Relaxed structures: GaAs0.3125P0.6875/In0.0625Al0.9375As0.75P0.25 on GaAs(001)

Each layer is strained to the substrate's lattice, and an alloy is one quasirandom cell.

A superlattice of the two layers (Al22As28Ga24In2P20), relaxed in r2SCAN:
96
Lattice="7.9917 0 0 0 7.9917 0 0 0 32.9764" pbc="T T T"
Ga 4.028 0.006 0.611
Ga 7.957 0.015 0.629
Ga 4 3.992 0.714
Ga 7.988 3.985 0.701
As 2.007 0.012 1.992
P 5.983 0.013 1.959
P 2.002 3.985 2.016
P 5.991 3.987 2.016
Ga 5.951 1.984 3.32
Ga 2 5.952 3.334
Ga 5.991 6.011 3.277
Ga 2.044 2.04 3.376
P 4.014 1.995 4.708
As 7.977 1.992 4.704
As 4.013 5.997 4.706
As 7.974 6.001 4.702
Ga 4 0.044 6.08
Ga 7.989 0.003 6.115
Ga 4.05 3.952 6.056
Ga 7.936 3.994 6.084
P 2.003 0.008 7.409
P 5.99 0.008 7.41
As 2.002 3.991 7.415
P 5.988 3.989 7.42
Ga 5.997 1.997 8.727
Ga 5.99 5.995 8.716
Ga 1.995 1.949 8.771
Ga 2.002 6.045 8.761
P 4.011 1.986 10.042
P 4.012 6.006 10.041
P 7.976 1.99 10.059
P 7.976 6.002 10.057
Ga 3.998 3.996 11.325
Ga 4.053 0 11.354
Ga 7.934 0.006 11.375
Ga 7.989 3.99 11.369
As 2.007 0.004 12.703
P 5.982 0.006 12.734
P 2.026 3.99 12.653
P 5.966 3.99 12.654
Ga 5.934 2.035 14.022
Ga 2.057 2.061 14.04
Ga 2.021 5.929 14.013
Ga 5.97 5.959 13.99
P 3.998 2.023 15.432
As 7.989 2.115 15.352
As 7.988 5.874 15.358
As 4 5.974 15.447
In 7.987 0.003 16.819
Al 3.998 0.05 16.777
Al 3.969 3.95 16.839
Al 0.03 3.99 16.882
P 2.011 3.983 18.218
As 2.108 0.009 18.294
As 5.882 0.01 18.316
As 5.983 3.984 18.253
Al 2.017 2.052 19.624
Al 2.023 5.936 19.598
Al 5.975 2.011 19.7
Al 5.969 5.979 19.673
As 0.026 2 21.047
As 0.026 5.988 21.022
As 3.969 2.011 21.095
As 3.968 5.977 21.069
Al 0.047 3.999 22.455
Al 3.947 4.006 22.484
Al 0.054 7.984 22.452
Al 3.943 7.978 22.48
P 1.997 4.004 23.822
As 5.993 4.005 23.814
P 1.988 7.978 23.841
As 6.004 7.977 23.838
Al 2.009 2.005 25.129
Al 5.98 2.013 25.212
Al 1.97 5.979 25.169
Al 6.025 5.97 25.252
As 0.026 2.099 26.529
P 0.028 5.893 26.527
As 3.967 2.003 26.61
As 3.97 5.99 26.606
Al 0.059 4.04 27.995
Al 3.94 4.002 28.035
In 0.013 7.953 27.985
Al 3.981 7.988 28.016
P 1.988 4.01 29.411
As 6.006 4.009 29.368
As 2.087 7.987 29.525
As 5.904 7.986 29.497
Al 5.988 2.041 30.82
Al 2.003 2.071 30.81
Al 2.008 5.929 30.833
Al 5.984 5.957 30.843
As 3.996 2.043 32.224
As 7.991 2.026 32.211
As 3.996 5.952 32.246
As 7.991 5.971 32.237
